Relaxed structures from a DFT study of the aqueous cleavage of the Ge-O bond of Ge(OGeH3)(OH)2-OGeH3 (a cluster model of GeO2) by HCl; 3 further explicit waters, its parts already together

They can include metastable forms and fragments. Learned potentials proposed many of the starting structures.

The reactants' complex (1 Cl, 3 Ge, 15 H and 7 O atoms, singlet), relaxed in B3LYP-D4 in a continuum of water:
26
pbc="F F F"
O -0.35 -0.653 2.202
Ge -0.39 -1.227 0.536
O -1.286 -2.757 0.461
O -1.307 -0.106 -0.493
Ge -2.627 -0.463 -1.729
O 1.261 -1.356 -0.088
Ge 1.858 -2.36 -1.51
Cl 1.651 1.574 3.083
O 2.215 1.232 0.015
O -0.532 3.306 1.682
O -0.071 2.171 -0.575
H 0.329 0.042 2.399
H -0.88 -3.457 0.998
H -2.082 -1.555 -2.658
H -2.806 0.893 -2.419
H -3.859 -0.911 -0.934
H 3.233 -1.753 -1.802
H 1.927 -3.813 -1.02
H 0.851 -2.169 -2.652
H 0.901 1.832 -0.401
H 2.196 1.385 0.99
H 2.014 0.268 -0.07
H 0.116 2.806 2.24
H -1.404 3.093 2.051
H -0.33 2.66 0.292
H -0.628 1.321 -0.598

The products' complex (1 Cl, 3 Ge, 15 H and 7 O atoms, singlet), relaxed in B3LYP-D4 in a continuum of water:
26
pbc="F F F"
O -1.72 1.748 1.322
Ge -2.251 0.428 0.276
O -2.145 0.751 -1.455
O -1.395 -1.077 0.625
Ge -0.941 -1.829 2.242
O 0.813 2.159 0.634
Ge 2.056 0.947 1.208
Cl -4.36 0.157 0.686
O 1.787 -0.51 -2.376
O 0.313 1.702 -2.027
O -0.095 -2.258 -1.485
H -0.75 1.942 1.143
H -1.254 1.118 -1.71
H 0.101 -2.879 1.846
H -0.377 -0.71 3.124
H -2.232 -2.438 2.808
H 3.392 1.305 0.535
H 2.086 1.156 2.726
H 1.586 -0.461 0.816
H 1.15 -1.187 -2.027
H 0.684 2.097 -0.344
H 2.515 -0.496 -1.737
H 0.443 2.341 -2.744
H 0.903 0.923 -2.227
H -0.572 -1.841 -0.728
H 0.262 -3.086 -1.13

An intermediate (1 Cl, 3 Ge, 15 H and 7 O atoms, singlet), relaxed in B3LYP-D4 in a continuum of water:
26
pbc="F F F"
O 1.313 -1.711 0.024
Ge 0.143 -0.644 0.884
O -1.593 -0.601 0.39
O 0.748 0.477 2.11
Ge 0.129 0.828 3.787
O 0.515 0.729 -0.433
Ge 0.665 2.543 -0.03
Cl -0.328 -2.38 2.451
O 1.412 -2.143 -2.698
O 0.012 0.199 -2.879
O -2.545 -0.498 -2.193
H 1.358 -2.575 0.464
H -2.104 -1.25 0.901
H -1.392 0.62 3.795
H 0.857 -0.109 4.762
H 0.521 2.298 3.993
H 0.575 3.175 -1.425
H -0.523 2.889 0.868
H 2.032 2.722 0.629
H -3.186 0.226 -2.254
H 1.434 -2.017 -1.72
H 2.337 -2.081 -2.982
H 0.319 0.524 -1.425
H -0.94 -0.052 -2.795
H -2.262 -0.514 -1.247
H 0.501 -0.654 -2.978
